Relaxed structures from a DFT study of the aqueous cleavage of the B-O bond of [B(OH)2F-OSiH3]⁻ (a cluster model of borosilicate glass) by OH⁻; 3 further explicit waters

They can include metastable forms and fragments. Learned potentials proposed many of the starting structures.

The reactants' complex (1 B, 1 F, 12 H, 7 O and 1 Si atoms, charge -2, singlet), relaxed in B3LYP-D4 in a continuum of water:
22
pbc="F F F"
O -0.224 -0.865 1.718
B -1.138 -1.03 0.598
O -0.582 -1.964 -0.371
F -2.417 -1.551 1.088
O -1.408 0.285 -0.004
Si -2.542 1.369 0.47
O 2.182 -1.927 -0.855
O 0.3 1.087 -2.101
O 1.732 1.126 1.507
O 2.63 0.678 -0.939
H 0.101 -1.718 2.037
H -1.135 -2.024 -1.162
H -2.221 2.662 -0.185
H -3.911 0.965 0.057
H -2.542 1.564 1.944
H 1.212 -1.938 -0.699
H 1.221 0.971 -1.706
H -0.302 0.79 -1.387
H 2.123 0.994 0.588
H 1.052 0.421 1.585
H 3.456 1.054 -1.273
H 2.414 -0.949 -0.909

The products' complex (1 B, 1 F, 12 H, 7 O and 1 Si atoms, charge -2, singlet), relaxed in B3LYP-D4 in a continuum of water:
22
pbc="F F F"
O 0.366 -1.241 -0.239
B 1.75 -0.926 -0.554
O 2.492 -0.585 0.662
F 2.306 -2.14 -1.148
O -1.042 0.718 1.039
Si -2.629 0.481 1.017
O 0.93 0.343 2.784
O -1.251 -1.336 -2.417
O 1.915 0.172 -1.527
O 0.348 2.3 -0.596
H 3.327 -0.146 0.453
H 1.573 0.017 2.115
H -3.071 -0.645 1.903
H -3.418 1.676 1.46
H -3.147 0.142 -0.351
H 0.12 0.506 2.224
H -0.645 -1.317 -1.627
H -2.032 -0.841 -2.126
H 1.482 -0.055 -2.363
H -0.226 1.765 0.022
H 0.95 1.618 -0.971
H -0.099 -0.508 0.24

An intermediate (1 B, 1 F, 12 H, 7 O and 1 Si atoms, charge -2, singlet), relaxed in B3LYP-D4 in a continuum of water:
22
pbc="F F F"
O 0.594 1.872 1.473
B 1.243 2.241 0.389
O 1.165 1.739 -0.893
F 2.174 3.291 0.453
O -0.465 -0.303 -1.306
Si -1.102 -0.525 -2.768
O 1.342 -0.631 2.258
O 1.142 -2.006 -0.15
O -1.386 -1.207 2.733
O -1.757 0.744 0.79
H 0.527 0.974 -1.01
H 1.348 -1.136 1.411
H -2.592 -0.376 -2.779
H -0.819 -1.887 -3.321
H -0.585 0.448 -3.783
H 1.101 0.294 1.983
H 1.957 -2.018 -0.673
H 0.526 -1.369 -0.638
H -0.407 -1.12 2.712
H -1.657 -0.551 2.046
H -1.407 0.3 -0.03
H -0.939 1.225 1.101
